Relaxed structures from a DFT study of these cases:
- tetrakis(tert-butoxo)hafnium adsorbed on a full inhibitor layer of acetic acid (bound by AcOH → C2H3O2* + ½ H2; 7.6 per nm²) on bare Ru(0001)
- the reaction Hf(OtBu)4 → C16H35HfO4* + H* (by C-H scission; Hf(OtBu)4 = tetrakis(tert-butoxo)hafnium) at a full inhibitor layer of acetic acid (bound by AcOH → C2H3O2* + ½ H2; 7.6 per nm²) on bare Ru(0001)
- the reaction [C2H3O2]* + Hf(OtBu)4 → OtBu* + [C2H3O2]Hf(OtBu)3* (Hf(OtBu)4 = tetrakis(tert-butoxo)hafnium) at a full inhibitor layer of acetic acid (bound by AcOH → C2H3O2* + ½ H2; 7.6 per nm²) on bare Ru(0001)
- the reaction Hf(OtBu)4 → Hf(OtBu)3* + OtBu* (Hf(OtBu)4 = tetrakis(tert-butoxo)hafnium) at a full inhibitor layer of acetic acid (bound by AcOH → C2H3O2* + ½ H2; 7.6 per nm²) on bare Ru(0001)
- tetrakis(tert-butoxo)hafnium adsorbed on a full inhibitor layer of acetic acid (bound by AcOH → C2H3O2* + ½ H2; 7.6 per nm²), less one molecule per cell, on bare Ru(0001)
- the reaction Hf(OtBu)4 → C16H35HfO4* + H* (by C-H scission; Hf(OtBu)4 = tetrakis(tert-butoxo)hafnium) at a full inhibitor layer of acetic acid (bound by AcOH → C2H3O2* + ½ H2; 7.6 per nm²), less one molecule per cell, on bare Ru(0001)
- the reaction Hf(OtBu)4 → Hf(OtBu)3* + OtBu* (Hf(OtBu)4 = tetrakis(tert-butoxo)hafnium) at a full inhibitor layer of acetic acid (bound by AcOH → C2H3O2* + ½ H2; 7.6 per nm²), less one molecule per cell, on bare Ru(0001)
- the reaction [C2H3O2]* + Hf(OtBu)4 → OtBu* + [C2H3O2]Hf(OtBu)3* (Hf(OtBu)4 = tetrakis(tert-butoxo)hafnium) at a full inhibitor layer of acetic acid (bound by AcOH → C2H3O2* + ½ H2; 7.6 per nm²), less one molecule per cell, on bare Ru(0001)

They can include metastable forms and reference structures, such as a clean host or a free molecule. Learned potentials proposed many of the starting structures, and made any amorphous part.

A slab (C40H72HfO28Ru100), relaxed in r2SCAN+rVV10 with the first 50 atoms held:
241
Lattice="13.485 0 0 -6.7425 11.6784 0 0 0 32.5" pbc="T T F"
Ru 0 1.557 6
Ru 2.697 1.557 6
Ru 5.394 1.557 6
Ru 8.091 1.557 6
Ru 10.788 1.557 6
Ru -1.349 3.893 6
Ru 1.348 3.893 6
Ru 4.045 3.893 6
Ru 6.742 3.893 6
Ru 9.439 3.893 6
Ru -2.697 6.229 6
Ru 0 6.229 6
Ru 2.697 6.229 6
Ru 5.394 6.229 6
Ru 8.091 6.229 6
Ru -4.046 8.564 6
Ru -1.349 8.564 6
Ru 1.348 8.564 6
Ru 4.045 8.564 6
Ru 6.742 8.564 6
Ru -5.394 10.9 6
Ru -2.697 10.9 6
Ru 0 10.9 6
Ru 2.697 10.9 6
Ru 5.394 10.9 6
Ru 1.348 0.779 8.126
Ru 4.045 0.779 8.126
Ru 6.742 0.779 8.126
Ru 9.439 0.779 8.126
Ru 12.136 0.779 8.126
Ru 0 3.114 8.126
Ru 2.697 3.114 8.126
Ru 5.394 3.114 8.126
Ru 8.091 3.114 8.126
Ru 10.788 3.114 8.126
Ru -1.349 5.45 8.126
Ru 1.348 5.45 8.126
Ru 4.045 5.45 8.126
Ru 6.742 5.45 8.126
Ru 9.439 5.45 8.126
Ru -2.697 7.786 8.126
Ru 0 7.786 8.126
Ru 2.697 7.786 8.126
Ru 5.394 7.786 8.126
Ru 8.091 7.786 8.126
Ru -4.046 10.121 8.126
Ru -1.349 10.121 8.126
Ru 1.348 10.121 8.126
Ru 4.045 10.121 8.126
Ru 6.742 10.121 8.126
Ru 0.004 1.562 10.248
Ru 4.05 3.888 10.248
Ru 2.687 6.223 10.242
Ru 5.389 6.223 10.247
Ru 1.349 8.566 10.25
Ru 4.045 8.569 10.242
Ru 5.399 10.907 10.249
Ru 2.701 1.552 10.255
Ru 5.4 1.555 10.258
Ru 8.09 1.556 10.256
Ru 10.792 1.562 10.259
Ru -1.348 3.892 10.257
Ru 1.351 3.896 10.254
Ru 6.748 3.895 10.261
Ru 9.442 3.888 10.267
Ru -2.705 6.229 10.251
Ru -0.004 6.23 10.252
Ru 8.091 6.222 10.255
Ru -4.045 8.558 10.254
Ru -1.35 8.567 10.256
Ru 6.748 8.566 10.251
Ru -5.402 10.896 10.259
Ru -2.696 10.898 10.259
Ru -0.005 10.899 10.259
Ru 2.696 10.904 10.256
Ru 5.392 7.782 12.234
Ru 1.354 0.75 12.287
Ru 4.075 0.793 12.296
Ru 6.776 0.751 12.301
Ru 9.485 0.796 12.303
Ru 12.143 0.779 12.287
Ru 0.038 3.113 12.296
Ru 2.68 3.119 12.29
Ru 5.396 3.091 12.293
Ru 8.098 3.122 12.301
Ru 10.823 3.14 12.31
Ru -1.37 5.446 12.283
Ru 4.037 5.445 12.271
Ru 9.399 5.442 12.308
Ru 1.335 5.481 12.294
Ru 6.684 5.473 12.307
Ru -2.693 7.795 12.295
Ru 0.023 7.774 12.287
Ru 2.732 7.801 12.276
Ru 8.082 7.786 12.286
Ru -4.064 10.144 12.298
Ru -1.366 10.095 12.305
Ru 1.337 10.134 12.293
Ru 4.046 10.103 12.278
Ru 6.725 10.078 12.304
O 1.406 0.577 14.346
O 12.017 0.753 14.33
O -1.453 5.337 14.338
O 4.105 5.456 14.319
O 0.18 7.644 14.343
O 7.945 7.859 14.341
O -2.629 7.953 14.343
O 4.019 9.914 14.348
O 6.962 0.572 14.362
O 9.772 0.849 14.37
O 4.234 0.944 14.364
O 5.344 2.893 14.356
O 0.265 3.099 14.361
O 2.506 3.142 14.356
O 8.13 3.302 14.352
O 11.013 3.343 14.399
O 9.138 5.313 14.372
O 6.338 5.605 14.419
O 1.296 5.701 14.363
O 2.998 7.924 14.351
O 6.656 9.698 14.39
O -1.479 9.886 14.366
O 1.284 10.279 14.365
O -4.159 10.353 14.384
C 10.908 0.826 14.922
C 4.855 1.884 14.93
C 1.387 3.106 14.934
C -1.938 4.347 14.944
C 8.557 4.338 14.929
C 5.195 5.486 14.944
C 0.795 6.71 14.925
C 7.27 8.736 14.936
C -2.079 8.926 14.925
C 3.548 8.902 14.926
C -4.731 11.329 14.943
C 0.797 11.29 14.939
C 10.963 0.877 16.42
C 5.034 1.789 16.418
C 1.39 3.106 16.436
C -1.877 4.418 16.443
C 8.371 4.384 16.418
C 5.082 5.362 16.44
C 0.925 6.823 16.417
C 7.152 8.577 16.427
C 3.686 8.835 16.421
C -2.133 8.924 16.424
C 0.903 11.34 16.436
C -4.705 11.41 16.443
H 7.342 4.119 16.646
H 6.395 7.816 16.621
H 2.775 0.482 16.725
H 5.011 0.748 16.729
H 11.879 1.377 16.728
H 5.987 2.239 16.695
H 5.161 4.305 16.688
H -0.833 4.468 16.743
H 3.847 7.809 16.742
H 0.949 7.874 16.7
H 4.512 9.463 16.741
H 1.875 10.964 16.744
H 1.064 0.061 16.804
H 7.52 0.679 16.794
H 10.086 1.383 16.822
H 0.53 2.56 16.82
H 2.309 2.673 16.817
H 1.338 4.141 16.779
H -2.371 5.335 16.769
H 8.602 5.373 16.808
H 4.101 5.704 16.764
H 1.831 6.322 16.754
H 8.095 8.217 16.838
H -1.321 8.302 16.806
H -3.076 8.494 16.756
H -2.018 9.934 16.809
H 4.245 11.536 16.808
H 4.235 2.328 16.93
H 9.015 3.639 16.887
H 11.146 3.553 16.909
H 0.06 6.359 16.894
H 2.767 9.188 16.89
H 6.848 9.502 16.911
H -4.428 10.461 16.892
H 0.131 10.701 16.871
H 5.877 5.89 16.96
H -3.717 6.956 18.309
H 7.275 6.742 18.646
H -2.525 11.054 18.617
H 13.176 0.391 18.694
H 4.809 10.138 18.862
H 2.771 1.408 18.971
H 5.647 0.237 19.218
H 10.104 5.452 19.181
H 11.993 1.547 19.329
C -3.543 6.526 19.297
H 7.531 5.179 19.439
H 3.554 11.256 19.427
C -1.953 11.305 19.511
C 12.761 0.822 19.608
H 4.161 2.326 19.588
C 7.465 6.257 19.604
H -2.637 6.975 19.71
C 4.373 10.607 19.745
C 3.348 1.65 19.866
H -1.589 10.376 19.956
H 0.078 1.344 20.135
C 8.753 6.808 20.21
H 6.62 6.461 20.266
O 8.615 8.211 20.331
H 3.97 9.82 20.386
C 3.891 0.369 20.495
C 5.445 11.395 20.491
H 2.691 2.165 20.569
O 6.488 10.501 20.821
O -3.948 11.212 20.803
Hf -5.234 9.865 21.26
H 9.112 5.133 21.546
H 10.806 0.99 21.579
H 5.49 1.33 21.602
C 8.993 6.217 21.597
C 11.628 0.301 21.784
C 4.637 0.676 21.789
H -3.59 6.646 22.038
H -1.741 11.43 22.241
H 12.409 0.843 22.321
H 8.151 6.446 22.254
H 4.516 11.178 22.427
H 3.969 1.167 22.499
O -5.15 9.523 23.143
H 1.534 0.096 24.528
C -5.233 9.616 24.549
H 6.217 10.334 24.485
H 6.362 8.574 24.609
H -3.606 11.031 24.639
H 8.635 7.506 24.81
H -3.396 8.516 24.824
C 6.782 9.523 24.948
C -4.641 10.956 24.975
C -4.437 8.459 25.146
H 6.665 9.589 26.031
H -4.666 11.071 26.061
H -4.467 8.486 26.237

A slab (C38H69HfO26Ru100), relaxed in r2SCAN+rVV10 with the first 50 atoms held:
234
Lattice="13.485 0 0 -6.7425 11.6784 0 0 0 32.5" pbc="T T F"
Ru 0 1.557 6
Ru 2.697 1.557 6
Ru 5.394 1.557 6
Ru 8.091 1.557 6
Ru 10.788 1.557 6
Ru -1.349 3.893 6
Ru 1.348 3.893 6
Ru 4.045 3.893 6
Ru 6.742 3.893 6
Ru 9.439 3.893 6
Ru -2.697 6.229 6
Ru 0 6.229 6
Ru 2.697 6.229 6
Ru 5.394 6.229 6
Ru 8.091 6.229 6
Ru -4.046 8.564 6
Ru -1.349 8.564 6
Ru 1.348 8.564 6
Ru 4.045 8.564 6
Ru 6.742 8.564 6
Ru -5.394 10.9 6
Ru -2.697 10.9 6
Ru 0 10.9 6
Ru 2.697 10.9 6
Ru 5.394 10.9 6
Ru 1.348 0.779 8.126
Ru 4.045 0.779 8.126
Ru 6.742 0.779 8.126
Ru 9.439 0.779 8.126
Ru 12.136 0.779 8.126
Ru 0 3.114 8.126
Ru 2.697 3.114 8.126
Ru 5.394 3.114 8.126
Ru 8.091 3.114 8.126
Ru 10.788 3.114 8.126
Ru -1.349 5.45 8.126
Ru 1.348 5.45 8.126
Ru 4.045 5.45 8.126
Ru 6.742 5.45 8.126
Ru 9.439 5.45 8.126
Ru -2.697 7.786 8.126
Ru 0 7.786 8.126
Ru 2.697 7.786 8.126
Ru 5.394 7.786 8.126
Ru 8.091 7.786 8.126
Ru -4.046 10.121 8.126
Ru -1.349 10.121 8.126
Ru 1.348 10.121 8.126
Ru 4.045 10.121 8.126
Ru 6.742 10.121 8.126
Ru 0.004 1.562 10.246
Ru 2.69 6.226 10.249
Ru 5.388 6.225 10.247
Ru -4.045 8.557 10.247
Ru 4.047 8.565 10.244
Ru 6.746 8.563 10.243
Ru -5.394 10.899 10.244
Ru 5.395 10.906 10.241
Ru 2.702 1.553 10.257
Ru 5.4 1.553 10.261
Ru 8.09 1.555 10.261
Ru 10.79 1.561 10.262
Ru -1.35 3.892 10.257
Ru 1.352 3.897 10.254
Ru 4.052 3.89 10.252
Ru 6.747 3.895 10.263
Ru 9.438 3.889 10.269
Ru -2.704 6.228 10.25
Ru -0.003 6.231 10.253
Ru 8.087 6.227 10.254
Ru -1.351 8.566 10.259
Ru 1.352 8.567 10.254
Ru -2.699 10.895 10.261
Ru -0.004 10.898 10.263
Ru 2.699 10.903 10.261
Ru 5.428 7.802 12.245
Ru 6.73 10.089 12.25
Ru 1.35 0.739 12.285
Ru 6.772 0.748 12.304
Ru 4.065 0.784 12.304
Ru 9.485 0.791 12.313
Ru 12.141 0.775 12.284
Ru 0.035 3.111 12.29
Ru 2.678 3.12 12.29
Ru 5.393 3.083 12.301
Ru 8.096 3.125 12.307
Ru 10.818 3.141 12.311
Ru -1.371 5.445 12.283
Ru 4.046 5.449 12.282
Ru 1.337 5.48 12.298
Ru 6.689 5.491 12.314
Ru 9.393 5.453 12.307
Ru -2.705 7.791 12.294
Ru 0.024 7.774 12.288
Ru 2.741 7.805 12.29
Ru 8.065 7.796 12.27
Ru -4.098 10.114 12.294
Ru -1.378 10.092 12.313
Ru 1.341 10.133 12.299
Ru 4.076 10.092 12.29
O 12.02 0.736 14.336
O -1.453 5.332 14.336
O 4.142 5.471 14.335
O 0.169 7.638 14.339
O 1.329 0.49 14.354
O 6.934 0.554 14.36
O 9.775 0.819 14.388
O 4.183 0.925 14.379
O 5.309 2.872 14.362
O 0.245 3.071 14.35
O 2.484 3.117 14.355
O 8.132 3.327 14.357
O 11.004 3.343 14.404
O 9.125 5.348 14.38
O 1.295 5.698 14.367
O 6.374 5.659 14.413
O -2.669 7.934 14.35
O 3.002 7.946 14.377
O 4.192 9.843 14.374
O -1.545 9.882 14.381
O -4.4 10.171 14.376
O 1.287 10.274 14.372
C 10.911 0.792 14.935
C 4.777 1.885 14.941
C 1.364 3.045 14.927
C -1.93 4.34 14.946
C 8.558 4.361 14.937
C 0.782 6.705 14.924
C -2.123 8.907 14.939
C -4.965 11.149 14.941
C 0.747 11.262 14.941
C 5.234 5.557 14.953
C 3.639 8.866 14.952
C 10.977 0.797 16.436
C 4.871 1.869 16.44
C 1.369 2.94 16.423
C -1.833 4.401 16.444
C 8.398 4.385 16.429
C 0.895 6.828 16.416
C 3.808 8.793 16.446
C -2.158 8.905 16.441
C -5.152 11.078 16.429
C 0.741 11.289 16.44
C 5.153 5.553 16.452
H 5.905 2.057 16.729
H 2.165 2.272 16.742
H 7.387 4.073 16.676
H -0.785 4.508 16.717
H 1.093 7.87 16.664
H 4.86 8.938 16.7
H -6.093 11.554 16.703
H 7.816 0.589 16.787
H 4.54 0.912 16.841
H 11.844 1.372 16.756
H 0.41 2.579 16.786
H 4.252 2.67 16.846
H 1.568 3.929 16.842
H 5.395 4.553 16.809
H -2.364 5.289 16.792
H 8.6 5.376 16.83
H 4.141 5.791 16.77
H 1.693 6.193 16.796
H 3.46 7.845 16.844
H -2.785 8.092 16.803
H -1.141 8.784 16.817
H -2.539 9.863 16.796
H -5.131 10.043 16.762
H 1.376 10.507 16.847
H -0.282 11.132 16.785
H 4.37 11.448 16.778
H 10.063 1.2 16.868
H 11.243 3.512 16.914
H 9.082 3.659 16.87
H 5.867 6.249 16.89
H -0.052 6.547 16.878
H 3.244 9.604 16.909
H -4.34 11.621 16.918
H 7.087 8.036 17.615
H 3.34 4.201 18.383
H 8.642 8.278 18.423
C 7.636 7.871 18.544
H 6.089 10.149 18.558
H 7.714 6.795 18.712
H 1.426 8.877 18.675
H 1.059 5.232 18.862
H 2.988 10.877 18.865
H 0.058 9.859 19.231
H -5.848 10.54 19.326
H 8.398 0.218 19.433
H 2.983 2.809 19.422
C 3.379 3.828 19.407
C 6.69 10.012 19.46
C 0.89 9.23 19.558
H 4.424 3.81 19.723
C 6.92 8.525 19.721
C 2.437 11.203 19.749
H 0.651 3.84 19.881
C 1.12 4.827 19.873
O 5.658 7.899 19.873
H 0.488 8.359 20.08
O 3.135 6.045 20.226
C 2.576 4.748 20.321
H 6.156 10.463 20.3
H 9.872 0.052 20.408
H 0.558 5.485 20.539
C 1.842 9.998 20.47
O 2.904 9.134 20.83
Hf 4.051 7.597 20.91
H -4.771 8.774 20.92
C 7.722 8.327 21.004
H 7.836 7.261 21.213
H 0.303 11.112 21.517
C 1.129 10.435 21.746
C 2.665 4.275 21.769
H 7.205 8.787 21.849
H 2.244 3.274 21.881
H 3.707 4.254 22.095
H 0.73 9.566 22.272
H 2.115 4.957 22.421
H 1.826 10.951 22.408
O 4.52 7.31 22.748
H 3.175 9.186 24.011
H 5.701 9.298 24.023
C 4.514 7.499 24.152
H 6.648 7.813 24.211
H 2.361 7.634 24.257
H 3.703 5.534 24.531
H 5.471 5.596 24.493
C 3.232 8.231 24.536
C 5.739 8.328 24.523
C 4.574 6.127 24.814
H 3.192 8.419 25.611
H 5.785 8.496 25.601
H 4.593 6.22 25.902

A slab (C38H69HfO26Ru100), relaxed in r2SCAN+rVV10 with the first 50 atoms held:
234
Lattice="13.485 0 0 -6.7425 11.6784 0 0 0 32.5" pbc="T T F"
Ru 0 1.557 6
Ru 2.697 1.557 6
Ru 5.394 1.557 6
Ru 8.091 1.557 6
Ru 10.788 1.557 6
Ru -1.349 3.893 6
Ru 1.348 3.893 6
Ru 4.045 3.893 6
Ru 6.742 3.893 6
Ru 9.439 3.893 6
Ru -2.697 6.229 6
Ru 0 6.229 6
Ru 2.697 6.229 6
Ru 5.394 6.229 6
Ru 8.091 6.229 6
Ru -4.046 8.564 6
Ru -1.349 8.564 6
Ru 1.348 8.564 6
Ru 4.045 8.564 6
Ru 6.742 8.564 6
Ru -5.394 10.9 6
Ru -2.697 10.9 6
Ru 0 10.9 6
Ru 2.697 10.9 6
Ru 5.394 10.9 6
Ru 1.348 0.779 8.126
Ru 4.045 0.779 8.126
Ru 6.742 0.779 8.126
Ru 9.439 0.779 8.126
Ru 12.136 0.779 8.126
Ru 0 3.114 8.126
Ru 2.697 3.114 8.126
Ru 5.394 3.114 8.126
Ru 8.091 3.114 8.126
Ru 10.788 3.114 8.126
Ru -1.349 5.45 8.126
Ru 1.348 5.45 8.126
Ru 4.045 5.45 8.126
Ru 6.742 5.45 8.126
Ru 9.439 5.45 8.126
Ru -2.697 7.786 8.126
Ru 0 7.786 8.126
Ru 2.697 7.786 8.126
Ru 5.394 7.786 8.126
Ru 8.091 7.786 8.126
Ru -4.046 10.121 8.126
Ru -1.349 10.121 8.126
Ru 1.348 10.121 8.126
Ru 4.045 10.121 8.126
Ru 6.742 10.121 8.126
Ru 0.004 1.562 10.246
Ru 2.69 6.226 10.248
Ru 5.389 6.225 10.248
Ru -4.045 8.557 10.247
Ru 4.048 8.565 10.244
Ru 6.747 8.563 10.243
Ru -5.394 10.898 10.244
Ru 5.396 10.906 10.241
Ru 2.703 1.554 10.257
Ru 5.4 1.553 10.261
Ru 8.09 1.555 10.26
Ru 10.79 1.561 10.261
Ru -1.35 3.892 10.257
Ru 1.352 3.897 10.254
Ru 4.052 3.89 10.252
Ru 6.747 3.895 10.263
Ru 9.439 3.889 10.268
Ru -2.704 6.228 10.25
Ru -0.003 6.23 10.253
Ru 8.087 6.227 10.255
Ru -1.35 8.566 10.258
Ru 1.352 8.567 10.253
Ru -2.698 10.895 10.26
Ru -0.004 10.898 10.262
Ru 2.699 10.903 10.26
Ru 5.429 7.802 12.245
Ru 1.35 0.739 12.285
Ru 6.773 0.749 12.304
Ru 4.066 0.783 12.304
Ru 9.485 0.79 12.311
Ru 12.142 0.775 12.286
Ru 0.036 3.11 12.291
Ru 2.678 3.12 12.29
Ru 5.393 3.083 12.301
Ru 8.096 3.125 12.307
Ru 10.818 3.141 12.312
Ru -1.371 5.445 12.283
Ru 4.047 5.449 12.282
Ru 1.338 5.481 12.299
Ru 6.689 5.49 12.317
Ru 9.394 5.453 12.308
Ru -2.705 7.79 12.295
Ru 0.024 7.774 12.289
Ru 2.74 7.806 12.289
Ru 8.065 7.796 12.271
Ru -4.096 10.115 12.294
Ru -1.377 10.093 12.312
Ru 1.343 10.133 12.298
Ru 4.076 10.092 12.291
Ru 6.73 10.089 12.25
O 12.018 0.738 14.341
O -1.451 5.332 14.337
O 4.141 5.468 14.335
O 0.171 7.639 14.341
O 1.33 0.49 14.353
O 6.935 0.553 14.359
O 9.773 0.82 14.384
O 4.185 0.924 14.379
O 5.311 2.871 14.362
O 0.249 3.071 14.352
O 2.488 3.116 14.354
O 8.135 3.325 14.357
O 11.007 3.342 14.405
O 9.128 5.347 14.379
O 1.296 5.698 14.368
O 6.372 5.652 14.42
O -2.666 7.936 14.352
O 3.004 7.946 14.373
O 4.193 9.843 14.375
O -1.54 9.882 14.379
O -4.39 10.176 14.374
O 1.289 10.274 14.37
C 10.907 0.793 14.935
C 4.778 1.885 14.941
C 1.369 3.045 14.927
C -1.922 4.336 14.946
C 8.565 4.359 14.936
C 0.786 6.706 14.926
C -2.118 8.908 14.938
C -4.958 11.152 14.94
C 0.746 11.26 14.939
C 5.231 5.546 14.956
C 3.643 8.862 14.951
C 10.955 0.795 16.436
C 4.87 1.873 16.44
C 1.377 2.941 16.423
C -1.811 4.39 16.443
C 8.415 4.379 16.43
C 0.906 6.832 16.416
C 3.816 8.776 16.444
C -2.148 8.908 16.44
C -5.14 11.083 16.428
C 0.735 11.283 16.438
C 5.145 5.531 16.457
H 5.908 2.042 16.728
H 2.178 2.28 16.743
H 7.414 4.041 16.684
H -0.764 4.528 16.705
H 1.127 7.87 16.659
H 4.851 8.997 16.707
H -6.087 11.547 16.702
H 7.849 0.567 16.789
H 4.523 0.924 16.844
H 10.091 1.314 16.849
H 11.881 1.256 16.775
H 0.421 2.574 16.789
H 4.267 2.686 16.842
H 1.569 3.932 16.841
H 5.463 4.553 16.815
H -2.366 5.257 16.805
H 8.595 5.376 16.826
H 4.115 5.692 16.769
H 1.692 6.183 16.797
H 3.539 7.795 16.816
H -2.766 8.09 16.806
H -1.128 8.799 16.813
H -2.537 9.864 16.794
H -5.104 10.049 16.764
H 1.34 10.476 16.842
H -0.293 11.165 16.781
H 4.199 11.439 16.782
H 11.299 3.484 16.91
H 9.121 3.672 16.866
H 5.8 6.28 16.899
H -0.046 6.574 16.884
H 3.184 9.527 16.922
H -4.334 11.638 16.913
H 7.1 8.066 17.528
H 3.356 4.093 18.418
H 8.645 8.29 18.366
C 7.638 7.876 18.46
H 6.079 10.155 18.542
H 7.718 6.796 18.596
H 1.252 8.944 18.649
H 1.074 5.14 18.819
H 2.844 10.933 18.817
H -0.061 9.911 19.342
H -5.863 10.518 19.336
C 3.36 3.738 19.449
C 6.675 9.984 19.441
H 8.304 0.25 19.522
H 2.941 2.729 19.471
C 6.902 8.488 19.646
C 0.784 9.263 19.582
H 4.396 3.697 19.792
C 1.108 4.777 19.847
O 5.636 7.857 19.752
C 2.358 11.218 19.751
H 0.621 3.8 19.886
H 0.411 8.373 20.094
O 3.131 5.98 20.203
C 2.554 4.693 20.324
H 6.133 10.401 20.295
H 9.84 0.033 20.384
H 0.546 5.473 20.474
C 1.807 9.983 20.456
O 2.884 9.099 20.696
Hf 4.038 7.57 20.81
C 7.683 8.238 20.934
H -4.816 8.706 20.892
H 7.812 7.165 21.091
H 0.356 11.048 21.669
C 2.613 4.263 21.787
H 7.14 8.645 21.79
C 1.194 10.361 21.801
H 2.198 3.261 21.917
H 3.647 4.262 22.136
H 0.833 9.467 22.314
H 2.041 4.958 22.406
H 1.943 10.844 22.431
O 4.548 7.365 22.645
H 5.802 9.417 23.769
H 4.048 9.67 23.797
C 4.646 7.611 24.036
H 6.744 7.102 24.068
C 4.87 9.106 24.244
H 2.505 7.731 24.272
H 5.659 5.74 24.392
H 3.173 6.105 24.507
C 5.823 6.804 24.573
C 3.342 7.167 24.691
H 4.925 9.351 25.306
H 5.947 6.961 25.646
H 3.367 7.334 25.77
